Relaxed surfaces of Mg2In2SeS4 (P-3m1)

Miller indices refer to the conventional cell with roughly a = 3.9 Å, c = 16.7 Å. A slab's termination, or an adsorbate's site, needn't be the most stable one. Unless it was free, the lattice is the bulk crystal's, which may come from another functional.

A (0001) slab (2 In, 2 Mg, 4 S and 1 Se atoms), relaxed in r2SCAN+rVV10:
9
Lattice="3.8887 0 0 -1.9443 3.3677 0 0 0 27.0589" pbc="T T F"
S 1.944 1.123 7.165
In 0 2.245 8.295
S 0 2.245 10.675
Mg 1.944 1.123 11.936
Se 0 0 13.529
Mg 0 2.245 15.123
S 1.944 1.123 16.384
In 1.944 1.123 18.764
S 0 2.245 19.894
